Relaxed structures from a DFT study of the hcp Ru(0001) / about 10 Å of melt-quenched W2C / hcp Ru(0001) junction

They can include metastable forms and reference structures, such as a clean host or a free molecule. Learned potentials proposed many of the starting structures, and made any amorphous part.

The stack (C20Ru120W40), relaxed in r2SCAN under constraints:
180
Lattice="9.3677 0 0 -4.6838 8.1127 0 0 0 43" pbc="T T F"
Ru 3.123 0 6.5
Ru 7.806 0 6.5
Ru 0.781 1.352 6.5
Ru 5.464 1.352 6.5
Ru -1.561 2.704 6.5
Ru 3.123 2.704 6.5
Ru 0.781 4.056 6.5
Ru 5.464 4.056 6.5
Ru -1.561 5.408 6.5
Ru 3.123 5.408 6.5
Ru -3.903 6.761 6.5
Ru 0.781 6.761 6.5
Ru 0 0 8.631
Ru 4.684 0 8.631
Ru 2.342 1.352 8.631
Ru 7.026 1.352 8.631
Ru 0 2.704 8.631
Ru 4.684 2.704 8.631
Ru -2.342 4.056 8.631
Ru 2.342 4.056 8.631
Ru 0 5.408 8.631
Ru 4.684 5.408 8.631
Ru -2.342 6.761 8.631
Ru 2.342 6.761 8.631
Ru 7.806 0.008 10.749
Ru 5.458 1.345 10.739
Ru 3.122 2.707 10.748
Ru 0.781 4.059 10.745
Ru 5.462 4.056 10.747
Ru 3.126 5.409 10.746
Ru -1.566 8.103 10.747
Ru 0.775 1.353 10.757
Ru -1.565 2.713 10.759
Ru -1.568 5.411 10.754
Ru 5.468 6.75 10.753
Ru 0.769 6.757 10.753
Ru 2.332 6.769 12.849
Ru 4.659 0.008 12.857
Ru 2.358 1.354 12.859
Ru 7.013 1.375 12.869
Ru -0.007 2.737 12.893
Ru 4.694 2.679 12.889
Ru -2.339 4.091 12.875
Ru 2.339 4.064 12.888
Ru -0.023 5.396 12.895
Ru 4.693 5.413 12.882
Ru -2.351 6.763 12.938
Ru 4.699 8.068 12.854
Ru 7.832 0.063 14.934
Ru 0.715 1.308 14.881
Ru 3.14 2.714 15.022
Ru 5.443 4.04 15.014
Ru 3.112 5.48 14.953
Ru 0.751 6.766 14.973
Ru 3.108 0.019 15.097
Ru 5.482 1.296 15.078
Ru 7.768 2.722 15.062
Ru 0.818 4.045 15.069
Ru -1.592 5.41 15.207
Ru 5.395 6.775 15.264
C -0.061 7.927 16.538
C 6.736 1.913 16.736
C 4.139 5.817 16.818
C -4.025 8.082 16.924
C 0.728 3.375 16.973
C 4.878 4.532 16.951
W 2.055 1.628 17.129
W 2.324 7.017 17.133
W 0.119 5.565 17.212
W -0.585 1.605 17.256
W 4.753 2.404 17.276
W 2.703 4.244 17.318
W 6.901 4.08 17.371
W -2.33 6.949 17.41
C 2.736 0.357 18.698
W 4.499 7.144 18.803
W -0.02 7.761 18.818
W 6.866 1.147 18.906
C -3.29 5.738 18.862
W 0.662 3.724 19
C -1.324 2.958 19.213
C 4.995 2.029 19.286
C 2.434 7.173 19.26
C 0.415 5.756 19.526
W 2.927 2.17 19.63
W -1.53 5.055 19.731
W 4.963 4.2 19.834
W 0.186 1.465 20.145
W 2.49 5.233 20.255
W -2.611 7.478 20.425
C 1.607 3.133 20.886
C 4.795 7.515 20.947
W 7.348 2.712 21.227
W 2.786 7.834 21.21
W 5.042 1.543 21.29
W 0.154 6.704 21.431
C 5.425 3.842 21.789
W 3.203 3.351 22.347
W -2.006 5.365 22.344
W 4.527 5.774 22.359
W 0.289 3.245 22.481
W 3.215 0.408 22.659
W 0.519 0.308 22.795
C 8.195 1.534 22.772
C -0.107 5.356 23.087
W 1.916 5.712 23.283
W 6.31 0.574 23.436
C 1.899 1.9 23.38
W 6.036 3.482 23.756
W -3.131 6.055 24.743
W -0.369 7.031 24.672
W 4.16 1.841 24.835
W -1.05 1.844 24.908
W -0.799 4.445 24.922
C 1.64 7.108 24.902
W 1.668 3.271 24.972
W 3.929 4.639 24.959
W 3.71 7.255 24.95
C 6.242 1.857 25.104
W 1.757 0.531 25.158
Ru 3.461 0.462 27.041
Ru 5.759 4.525 27.022
Ru -1.321 5.915 27.015
Ru 1.144 7.213 27.015
Ru 5.783 1.834 27.105
Ru 0.967 1.863 27.149
Ru 3.375 3.179 27.107
Ru 1.022 4.564 27.138
Ru -3.692 7.205 27.149
Ru 8.076 0.491 27.244
Ru -1.302 3.2 27.246
Ru 3.388 5.88 27.223
Ru 1.831 0.475 29.246
Ru 6.47 0.472 29.231
Ru 4.156 1.819 29.248
Ru 1.813 3.197 29.248
Ru 4.183 4.517 29.24
Ru -2.866 5.876 29.224
Ru -0.516 7.236 29.235
Ru -0.518 1.832 29.317
Ru 6.48 3.185 29.266
Ru -0.524 4.564 29.265
Ru 1.801 5.9 29.259
Ru 4.167 7.244 29.314
Ru 3.377 0.475 31.381
Ru 8.042 0.478 31.394
Ru 1.04 1.832 31.395
Ru 5.707 1.832 31.396
Ru -1.318 3.192 31.396
Ru 3.37 3.176 31.382
Ru 1.032 4.536 31.398
Ru 5.717 4.54 31.391
Ru -1.319 5.9 31.378
Ru 3.367 5.876 31.388
Ru -3.646 7.234 31.396
Ru 1.021 7.24 31.395
Ru 1.805 0.479 33.516
Ru 6.489 0.479 33.516
Ru -0.537 1.831 33.516
Ru 4.147 1.831 33.516
Ru 1.805 3.183 33.516
Ru 6.489 3.183 33.516
Ru -0.537 4.535 33.516
Ru 4.147 4.535 33.516
Ru -2.878 5.887 33.516
Ru 1.805 5.887 33.516
Ru -0.537 7.239 33.516
Ru 4.147 7.239 33.516
Ru 3.367 0.479 35.647
Ru 8.051 0.479 35.647
Ru 1.025 1.831 35.647
Ru 5.709 1.831 35.647
Ru -1.317 3.183 35.647
Ru 3.367 3.183 35.647
Ru 1.025 4.535 35.647
Ru 5.709 4.535 35.647
Ru -1.317 5.887 35.647
Ru 3.367 5.887 35.647
Ru -3.659 7.239 35.647
Ru 1.025 7.239 35.647

The stack (C20Ru120W40), relaxed in r2SCAN under constraints:
180
Lattice="9.3677 0 0 -4.6838 8.1127 0 0 0 43" pbc="T T F"
Ru 3.123 0 6.5
Ru 7.806 0 6.5
Ru 0.781 1.352 6.5
Ru 5.464 1.352 6.5
Ru -1.561 2.704 6.5
Ru 3.123 2.704 6.5
Ru 0.781 4.056 6.5
Ru 5.464 4.056 6.5
Ru -1.561 5.408 6.5
Ru 3.123 5.408 6.5
Ru -3.903 6.761 6.5
Ru 0.781 6.761 6.5
Ru 0 0 8.631
Ru 4.684 0 8.631
Ru 2.342 1.352 8.631
Ru 7.026 1.352 8.631
Ru 0 2.704 8.631
Ru 4.684 2.704 8.631
Ru -2.342 4.056 8.631
Ru 2.342 4.056 8.631
Ru 0 5.408 8.631
Ru 4.684 5.408 8.631
Ru -2.342 6.761 8.631
Ru 2.342 6.761 8.631
Ru 3.107 0.005 10.741
Ru 7.808 0.01 10.743
Ru 0.787 1.381 10.746
Ru 5.462 1.358 10.746
Ru 3.121 5.392 10.733
Ru -3.896 6.756 10.743
Ru 0.765 6.752 10.739
Ru -1.552 2.725 10.756
Ru 3.119 2.701 10.758
Ru 0.776 4.043 10.776
Ru 5.475 4.053 10.769
Ru -1.564 5.394 10.767
Ru 0.041 0.036 12.786
Ru 4.655 0.005 12.815
Ru 2.316 6.736 12.813
Ru 2.308 1.34 12.942
Ru 7.025 1.41 12.853
Ru 4.696 2.708 12.891
Ru 2.334 4.043 12.891
Ru -0.004 5.385 12.902
Ru 4.671 5.398 12.871
Ru -2.325 6.752 12.886
Ru -0.014 2.691 13
Ru 7.025 4.043 12.961
Ru 3.096 8.112 14.784
Ru 3.089 5.406 14.942
Ru 0.796 6.789 14.949
Ru 5.4 6.76 14.942
Ru 5.47 1.288 14.977
Ru 3.159 2.678 15.02
Ru 0.811 4.063 15.15
Ru -1.487 5.407 15.137
Ru -1.546 8.102 15.071
Ru 5.397 4.044 15.175
Ru 0.749 1.316 15.257
Ru 7.782 2.646 15.298
C -3.162 5.557 16.287
C 4.338 7.849 16.322
C -0.126 8.079 16.635
W 2.165 7.919 17.122
W 2.643 4.019 17.179
W 0.32 5.761 17.245
W 2.623 1.331 17.254
C 7.5 1.932 17.327
W 5.166 2.311 17.331
W 4.452 5.933 17.412
W 0.017 3.112 17.477
W -2.373 4.127 17.512
W -2.066 6.871 17.563
W 0.145 0.606 18.118
C 2.352 5.987 18.087
C 1.542 2.443 18.786
W 4.722 0.109 18.904
W 7.369 1.737 19.467
C 5.305 1.934 19.5
W 1.498 4.678 19.57
C -1.506 6.809 19.625
W 3.389 2.73 19.759
W 5.598 6.434 19.764
W 2.945 7.166 19.788
W 5.67 3.911 19.916
W -1.212 4.751 19.969
W 2.204 0.492 20.107
C -0.142 0.393 20.315
W 0.344 2.448 20.61
W 0.128 6.855 21.078
C 1.977 5.86 21.175
W 5.006 1.403 21.598
W 3.668 4.767 21.673
W 7.277 3.032 22.074
C -1.058 5.434 22.204
W -3.142 5.52 22.223
W -4.26 8.019 22.299
W 2.437 2.067 22.427
W 0.908 4.602 22.577
W 2.43 7.251 22.685
C 0.511 7.895 22.999
W -1.57 7.548 23.055
C 7.98 0.916 23.175
C 5.764 2.358 23.289
C 3.031 3.8 23.368
C 4.399 6.24 23.42
W 0.022 2.361 23.563
W 5.132 4.11 24.193
W -1.329 4.807 24.361
C 3.161 2.932 24.547
W 4.531 1.297 24.572
C 0.731 4.64 24.745
W 2.785 5.39 24.741
W 0.542 6.768 24.784
W 7.124 2.288 24.9
W -3.345 6.547 24.933
W 1.794 1.198 25.042
W 3.853 7.974 24.976
C -1.441 7.688 25.254
C -0.239 1.999 25.709
Ru 3.432 3.56 26.628
Ru 1.08 4.949 26.825
Ru -1.325 6.311 26.798
Ru 5.733 2.261 27.034
Ru -1.239 3.583 27.005
Ru 5.743 4.903 26.965
Ru 1.102 7.72 27.038
Ru 3.44 0.875 27.092
Ru 3.41 6.293 27.077
Ru 8.075 0.936 27.204
Ru 1.1 2.292 27.221
Ru -3.659 7.694 27.189
Ru 6.559 3.641 29.148
Ru 4.222 4.946 29.126
Ru 1.852 6.332 29.137
Ru 6.513 0.961 29.24
Ru 4.185 2.302 29.192
Ru 1.902 3.694 29.171
Ru -0.474 5 29.15
Ru -2.804 6.32 29.171
Ru -0.467 7.663 29.166
Ru 1.88 0.931 29.256
Ru -0.481 2.311 29.29
Ru 4.192 7.689 29.258
Ru 3.437 0.928 31.316
Ru 8.097 0.938 31.339
Ru 1.098 2.301 31.333
Ru 5.755 2.302 31.321
Ru 3.426 3.647 31.301
Ru -1.267 3.664 31.316
Ru 1.078 5 31.303
Ru 5.76 4.99 31.308
Ru -1.26 6.335 31.302
Ru 3.417 6.323 31.317
Ru -3.594 7.681 31.338
Ru 1.086 7.686 31.32
Ru 1.86 0.936 33.441
Ru 6.544 0.936 33.441
Ru -0.482 2.288 33.441
Ru 4.202 2.288 33.441
Ru 1.86 3.64 33.441
Ru 6.544 3.64 33.441
Ru -0.482 4.992 33.441
Ru 4.202 4.992 33.441
Ru -2.823 6.345 33.441
Ru 1.86 6.345 33.441
Ru -0.482 7.697 33.441
Ru 4.202 7.697 33.441
Ru 3.422 0.936 35.572
Ru 8.106 0.936 35.572
Ru 1.08 2.288 35.572
Ru 5.764 2.288 35.572
Ru -1.262 3.64 35.572
Ru 3.422 3.64 35.572
Ru 1.08 4.992 35.572
Ru 5.764 4.992 35.572
Ru -1.262 6.345 35.572
Ru 3.422 6.345 35.572
Ru -3.604 7.697 35.572
Ru 1.08 7.697 35.572

The stack (C20Ru120W40), relaxed in r2SCAN under constraints:
180
Lattice="9.3677 0 0 -4.6838 8.1127 0 0 0 43" pbc="T T F"
Ru 3.123 0 6.5
Ru 7.806 0 6.5
Ru 0.781 1.352 6.5
Ru 5.464 1.352 6.5
Ru -1.561 2.704 6.5
Ru 3.123 2.704 6.5
Ru 0.781 4.056 6.5
Ru 5.464 4.056 6.5
Ru -1.561 5.408 6.5
Ru 3.123 5.408 6.5
Ru -3.903 6.761 6.5
Ru 0.781 6.761 6.5
Ru 0 0 8.631
Ru 4.684 0 8.631
Ru 2.342 1.352 8.631
Ru 7.026 1.352 8.631
Ru 0 2.704 8.631
Ru 4.684 2.704 8.631
Ru -2.342 4.056 8.631
Ru 2.342 4.056 8.631
Ru 0 5.408 8.631
Ru 4.684 5.408 8.631
Ru -2.342 6.761 8.631
Ru 2.342 6.761 8.631
Ru 7.805 0 10.746
Ru 0.776 1.355 10.748
Ru 3.129 2.722 10.745
Ru -1.56 5.402 10.745
Ru 0.782 6.752 10.748
Ru 5.462 1.355 10.758
Ru 7.796 2.703 10.759
Ru 0.773 4.057 10.755
Ru 5.457 4.055 10.765
Ru 3.116 5.411 10.762
Ru 5.452 6.755 10.752
Ru -1.561 8.109 10.754
Ru 4.697 0.015 12.85
Ru 2.354 1.381 12.833
Ru -2.363 6.748 12.84
Ru 9.354 0.001 12.88
Ru 6.978 1.321 12.877
Ru -0.019 2.715 12.86
Ru 4.708 2.673 12.904
Ru 2.303 4.071 12.897
Ru 7.004 4.061 12.892
Ru 0.012 5.393 12.924
Ru 4.672 5.403 12.923
Ru 2.357 6.781 12.886
Ru 0.825 1.32 14.939
Ru 3.135 2.758 14.936
Ru -1.573 8.08 14.927
Ru 7.686 2.637 14.977
Ru -1.586 5.421 15.008
Ru -3.891 6.79 15.011
Ru 0.802 6.808 14.999
Ru 7.813 0.018 15.136
Ru 5.453 4.02 15.063
Ru 3.085 5.402 15.054
Ru 0.767 3.965 15.173
Ru 5.346 1.344 15.471
C -0.297 2.315 16.352
C -0.28 7.805 16.535
W 2.967 1.501 17.127
W 0.18 5.528 17.097
W -2.219 4.09 17.189
W 4.861 5.492 17.169
W 0.283 0.333 17.287
W -2.171 6.876 17.309
W 2.609 4.131 17.375
W 2.486 6.877 17.357
W 7.236 1.457 17.518
W 0.308 3.027 18.171
W 4.949 2.786 18.372
C 1.658 1.315 18.62
C 4.216 6.973 18.642
W 0.122 7.866 18.655
C 5.93 4.588 18.923
C -0.67 1.334 19.171
C 6.011 1.323 19.274
C -1.791 7.126 19.3
W -1.333 5.071 19.504
W 3.843 5.233 19.669
W 1.264 5.408 19.743
W -3.738 7.91 19.92
W 2.699 7.959 19.987
W 2.43 2.613 20.077
W -0.205 2.089 21.046
W 4.971 1.566 21.08
C -1.589 3.639 21.072
C 1.136 3.812 21.106
C 4.068 3.634 21.159
W 5.963 4.572 21.164
W -1.08 7.168 21.225
C 7.252 0.958 21.706
C -3.192 6.916 21.713
W -0.254 4.778 22.303
W 2.605 4.902 22.3
W 2.185 0.901 22.5
W 4.371 7.683 22.471
W 1.325 7.689 22.725
W 7.126 2.618 22.882
C 4.271 0.864 23.155
W 4.425 3.194 23.223
W -2.843 5.758 23.411
C 2.912 6.616 23.547
C 2.261 3.062 23.593
C 1.198 4.111 23.875
W 0.329 2.098 24.003
W -0.871 7.203 24.481
W 4.165 5.584 24.824
W 7.937 0.174 24.975
W 5.55 1.121 25.042
C 7.662 2.32 24.988
W 1.448 5.946 24.962
W 3.051 1.732 25.078
W -0.744 4.393 25.052
W -3.51 7.742 25.111
W 6.005 3.698 25.34
C -2.299 5.811 25.614
C 1.03 1.682 25.954
Ru 7.152 1.797 27.125
Ru 0.143 3.065 27.248
Ru 2.486 4.495 27.249
Ru 0.124 5.838 27.207
Ru 2.477 7.165 27.203
Ru 0.047 0.415 27.331
Ru 4.71 0.39 27.291
Ru 4.644 3.084 27.335
Ru 4.807 5.796 27.277
Ru -2.186 7.13 27.276
Ru -2.15 4.545 27.411
Ru 2.397 1.767 27.493
Ru 6.345 0.426 29.348
Ru -0.705 1.79 29.44
Ru 6.334 3.103 29.413
Ru 3.993 4.475 29.411
Ru 1.657 5.804 29.395
Ru 3.992 7.151 29.434
Ru 1.652 0.367 29.51
Ru 4.04 1.726 29.486
Ru 1.647 3.167 29.455
Ru -0.652 4.459 29.493
Ru -3.014 5.849 29.465
Ru -0.666 7.161 29.502
Ru 2.433 7.172 31.549
Ru 0.076 0.41 31.561
Ru 4.798 0.405 31.588
Ru 2.437 1.771 31.565
Ru 7.114 1.76 31.557
Ru 0.096 3.105 31.585
Ru 4.783 3.12 31.569
Ru -2.25 4.459 31.573
Ru 2.443 4.48 31.58
Ru 0.112 5.819 31.576
Ru 4.78 5.815 31.585
Ru -2.238 7.164 31.592
Ru 1.659 0.41 33.697
Ru 6.343 0.41 33.697
Ru -0.683 1.762 33.697
Ru 4.001 1.762 33.697
Ru 1.659 3.114 33.697
Ru 6.343 3.114 33.697
Ru -0.683 4.466 33.697
Ru 4.001 4.466 33.697
Ru -3.025 5.818 33.697
Ru 1.659 5.818 33.697
Ru -0.683 7.17 33.697
Ru 4.001 7.17 33.697
Ru 0.098 0.41 35.828
Ru 4.782 0.41 35.828
Ru 2.44 1.762 35.828
Ru 7.124 1.762 35.828
Ru 0.098 3.114 35.828
Ru 4.782 3.114 35.828
Ru -2.244 4.466 35.828
Ru 2.44 4.466 35.828
Ru 0.098 5.818 35.828
Ru 4.782 5.818 35.828
Ru -2.244 7.17 35.828
Ru 2.44 7.17 35.828

One of the parted halves (C20Ru72W40), relaxed in r2SCAN with the first 24 atoms held:
132
Lattice="9.3677 0 0 -4.6838 8.1127 0 0 0 43" pbc="T T F"
Ru 3.123 0 6.5
Ru 7.806 0 6.5
Ru 0.781 1.352 6.5
Ru 5.464 1.352 6.5
Ru -1.561 2.704 6.5
Ru 3.123 2.704 6.5
Ru 0.781 4.056 6.5
Ru 5.464 4.056 6.5
Ru -1.561 5.408 6.5
Ru 3.123 5.408 6.5
Ru -3.903 6.761 6.5
Ru 0.781 6.761 6.5
Ru 0 0 8.631
Ru 4.684 0 8.631
Ru 2.342 1.352 8.631
Ru 7.026 1.352 8.631
Ru 0 2.704 8.631
Ru 4.684 2.704 8.631
Ru -2.342 4.056 8.631
Ru 2.342 4.056 8.631
Ru 0 5.408 8.631
Ru 4.684 5.408 8.631
Ru -2.342 6.761 8.631
Ru 2.342 6.761 8.631
Ru 7.806 0.012 10.75
Ru 5.457 1.345 10.742
Ru 3.122 2.708 10.749
Ru 0.784 4.054 10.742
Ru 3.125 5.405 10.746
Ru -1.566 8.104 10.747
Ru 0.781 1.356 10.76
Ru 7.801 2.711 10.76
Ru 5.461 4.052 10.753
Ru -1.572 5.411 10.75
Ru 5.471 6.744 10.752
Ru 0.767 6.758 10.754
Ru 2.335 6.763 12.835
Ru -4.648 8.067 12.835
Ru 4.655 0.019 12.858
Ru 2.374 1.357 12.869
Ru 6.994 1.38 12.88
Ru -0.008 2.735 12.902
Ru 4.691 2.672 12.896
Ru -2.339 4.09 12.876
Ru 2.341 4.062 12.895
Ru -0.026 5.378 12.872
Ru 4.689 5.414 12.884
Ru -2.347 6.769 12.943
Ru 7.864 0.072 14.88
Ru 0.734 1.298 14.879
Ru 0.717 6.728 14.919
Ru 3.14 2.724 15.046
Ru 5.442 4.035 15.013
Ru 3.111 5.508 14.963
Ru 3.114 0.026 15.127
Ru 7.747 2.707 15.071
Ru 0.817 4.057 15.083
Ru 5.501 1.26 15.217
Ru -1.602 5.405 15.199
Ru 5.4 6.782 15.277
C -0.015 7.844 16.556
C 6.699 1.973 16.8
C 4.113 5.908 16.836
C 4.864 4.619 16.891
C -4.003 8.099 16.927
C 0.717 3.406 16.979
W 2.196 7.245 17.037
W -0.569 1.608 17.2
W 2.063 1.664 17.165
W 0.082 5.599 17.219
W 2.68 4.339 17.329
W 4.707 2.539 17.362
W 6.879 4.13 17.374
W -2.321 6.986 17.474
W 4.365 7.143 18.746
C 2.719 0.374 18.751
W 6.844 1.322 18.905
C -3.331 5.79 18.885
W 0.024 7.823 18.931
W 0.642 3.753 18.998
C 2.302 7.283 19.122
C -1.343 3.038 19.318
C 4.975 2.12 19.384
C 0.383 5.775 19.528
W 2.912 2.146 19.688
W -1.56 5.09 19.761
W 4.953 4.277 19.92
W 0.095 1.499 20.16
W 2.421 5.238 20.317
W -2.786 7.503 20.476
C 1.627 3.189 20.838
C 4.624 7.59 21.042
W 2.604 7.853 21.093
W 5.026 1.631 21.414
W 7.379 2.784 21.384
W 0.09 6.775 21.425
C 5.404 3.935 21.862
W -2.081 5.508 22.319
W 3.18 3.445 22.379
W 0.378 3.662 22.367
W 4.542 5.919 22.4
W 2.953 0.523 22.594
W -0.034 0.826 22.791
C -0.144 5.543 23.144
C 1.67 2.056 23.288
W 1.952 5.873 23.282
C -1.269 2.566 23.386
W 6.55 0.714 23.503
W 6.042 3.521 23.808
W -0.513 7.161 24.508
W -3.177 6.16 24.742
W 4.024 1.914 24.779
C 1.592 7.233 24.831
W -0.854 4.464 24.885
W 1.592 3.345 25.021
W 3.828 4.739 24.997
W 1.562 0.69 25.084
C 6.113 1.878 25.148
W 3.738 7.361 25.139
W -1.083 1.917 25.441
Ru 5.779 4.557 26.708
Ru 1.197 7.216 26.709
Ru 3.477 0.522 26.843
Ru -1.355 6.088 26.759
Ru 5.728 1.858 26.979
Ru 3.358 3.18 27.001
Ru 0.919 4.688 27.053
Ru -3.762 7.25 27.06
Ru 0.971 1.911 27.178
Ru 3.438 5.811 27.256
Ru -1.279 3.497 27.377
Ru 8.019 0.434 27.499

One of the parted halves (Ru48), relaxed in r2SCAN with the first 24 atoms held:
48
Lattice="9.3677 0 0 -4.6838 8.1127 0 0 0 43" pbc="T T F"
Ru 3.123 0 6.5
Ru 7.806 0 6.5
Ru 0.781 1.352 6.5
Ru 5.464 1.352 6.5
Ru -1.561 2.704 6.5
Ru 3.123 2.704 6.5
Ru 0.781 4.056 6.5
Ru 5.464 4.056 6.5
Ru -1.561 5.408 6.5
Ru 3.123 5.408 6.5
Ru -3.903 6.761 6.5
Ru 0.781 6.761 6.5
Ru 0 0 8.631
Ru 4.684 0 8.631
Ru 2.342 1.352 8.631
Ru 7.026 1.352 8.631
Ru 0 2.704 8.631
Ru 4.684 2.704 8.631
Ru -2.342 4.056 8.631
Ru 2.342 4.056 8.631
Ru 0 5.408 8.631
Ru 4.684 5.408 8.631
Ru -2.342 6.761 8.631
Ru 2.342 6.761 8.631
Ru 3.12 0 10.763
Ru 7.804 0 10.763
Ru 0.778 1.352 10.763
Ru 5.462 1.352 10.763
Ru 3.12 2.704 10.763
Ru 7.804 2.704 10.763
Ru 0.778 4.056 10.763
Ru 5.462 4.056 10.763
Ru -1.564 5.409 10.763
Ru 3.12 5.409 10.763
Ru 0.778 6.761 10.763
Ru 5.462 6.76 10.763
Ru 4.68 -0.001 12.813
Ru 9.365 0 12.813
Ru 2.338 1.352 12.813
Ru 7.022 1.352 12.813
Ru -0.004 2.704 12.813
Ru 4.681 2.704 12.813
Ru 2.338 4.056 12.813
Ru 7.022 4.057 12.813
Ru -0.003 5.409 12.813
Ru 4.68 5.408 12.813
Ru -2.346 6.761 12.813
Ru 2.338 6.761 12.813

One of the parted halves (C20Ru72W40), relaxed in r2SCAN with the first 24 atoms held:
132
Lattice="9.3677 0 0 -4.6838 8.1127 0 0 0 43" pbc="T T F"
Ru 1.659 0.41 33.697
Ru 6.343 0.41 33.697
Ru -0.683 1.762 33.697
Ru 4.001 1.762 33.697
Ru 1.659 3.114 33.697
Ru 6.343 3.114 33.697
Ru -0.683 4.466 33.697
Ru 4.001 4.466 33.697
Ru -3.025 5.818 33.697
Ru 1.659 5.818 33.697
Ru -0.683 7.17 33.697
Ru 4.001 7.17 33.697
Ru 0.098 0.41 35.828
Ru 4.782 0.41 35.828
Ru 2.44 1.762 35.828
Ru 7.124 1.762 35.828
Ru 0.098 3.114 35.828
Ru 4.782 3.114 35.828
Ru -2.244 4.466 35.828
Ru 2.44 4.466 35.828
Ru 0.098 5.818 35.828
Ru 4.782 5.818 35.828
Ru -2.244 7.17 35.828
Ru 2.44 7.17 35.828
Ru 1.016 1.362 14.996
Ru 7.715 2.673 15.029
Ru 3.233 2.902 15.022
Ru -1.433 8.075 14.976
Ru 5.535 4.137 15.117
Ru -1.503 5.429 15.051
Ru -3.798 6.848 15.13
Ru 0.953 6.885 15.115
Ru 3.167 5.496 15.222
Ru 7.872 0.121 15.327
Ru 0.875 3.946 15.368
Ru 5.397 1.511 15.792
C -0.235 2.281 16.264
C -0.167 7.803 16.517
W 2.963 1.507 17.064
W -2.261 4.111 17.134
W 0.185 5.549 17.1
W 4.882 5.488 17.206
W -2.15 6.88 17.175
W 0.32 0.319 17.266
W 2.607 4.141 17.384
W 2.538 6.863 17.371
W 7.274 1.489 17.596
W 0.285 3.033 18.132
W 4.92 2.806 18.472
C 1.654 1.363 18.595
W 0.112 7.871 18.641
C 4.25 7.004 18.691
C 5.94 4.57 18.94
C -0.651 1.366 19.207
C -1.8 7.152 19.249
C 6.013 1.302 19.285
W -1.357 5.111 19.466
W 3.822 5.285 19.716
W 1.252 5.43 19.75
W -3.708 7.942 19.921
W 2.711 7.965 19.999
W 2.409 2.623 20.061
W 4.96 1.558 21.088
W -0.192 2.109 21.061
C -1.572 3.648 21.063
C 4.066 3.632 21.144
C 1.137 3.838 21.118
W 5.972 4.551 21.153
W -1.092 7.163 21.205
C 7.246 0.965 21.713
C -3.19 6.921 21.708
W -0.265 4.795 22.298
W 2.602 4.916 22.3
W 2.186 0.906 22.505
W 4.366 7.683 22.465
W 1.315 7.692 22.729
W 7.123 2.622 22.881
C 4.265 0.883 23.168
W 4.418 3.205 23.218
W -2.849 5.766 23.4
C 2.255 3.076 23.597
C 2.905 6.626 23.552
C 1.191 4.122 23.883
W 0.327 2.106 24.008
W -0.878 7.209 24.479
W 4.163 5.592 24.825
W 7.934 0.18 24.974
W 5.545 1.127 25.042
C 7.658 2.326 24.988
W -0.753 4.4 25.047
W 1.443 5.953 24.969
W 3.049 1.748 25.081
W -3.513 7.748 25.109
W 5.997 3.703 25.338
C -2.311 5.815 25.609
C 1.028 1.684 25.956
Ru 7.149 1.798 27.125
Ru 0.14 3.066 27.245
Ru 2.485 4.495 27.248
Ru 0.12 5.838 27.21
Ru 2.477 7.165 27.204
Ru 0.042 0.415 27.331
Ru 4.707 0.391 27.291
Ru 4.643 3.083 27.337
Ru 4.805 5.793 27.278
Ru -2.188 7.129 27.273
Ru -2.153 4.545 27.411
Ru 2.396 1.765 27.496
Ru 6.344 0.425 29.348
Ru -0.707 1.79 29.439
Ru 6.333 3.103 29.414
Ru 3.991 4.475 29.411
Ru 1.655 5.803 29.395
Ru 3.991 7.15 29.433
Ru 1.65 0.366 29.51
Ru 4.038 1.725 29.486
Ru 1.645 3.167 29.455
Ru -0.654 4.459 29.493
Ru -3.015 5.849 29.465
Ru -0.668 7.16 29.502
Ru 2.432 7.171 31.548
Ru 0.075 0.41 31.56
Ru 4.797 0.404 31.587
Ru 2.436 1.771 31.565
Ru 7.113 1.759 31.557
Ru 0.095 3.105 31.585
Ru 4.783 3.12 31.569
Ru -2.25 4.459 31.573
Ru 2.442 4.479 31.58
Ru 0.111 5.819 31.576
Ru 4.779 5.815 31.585
Ru -2.239 7.164 31.592
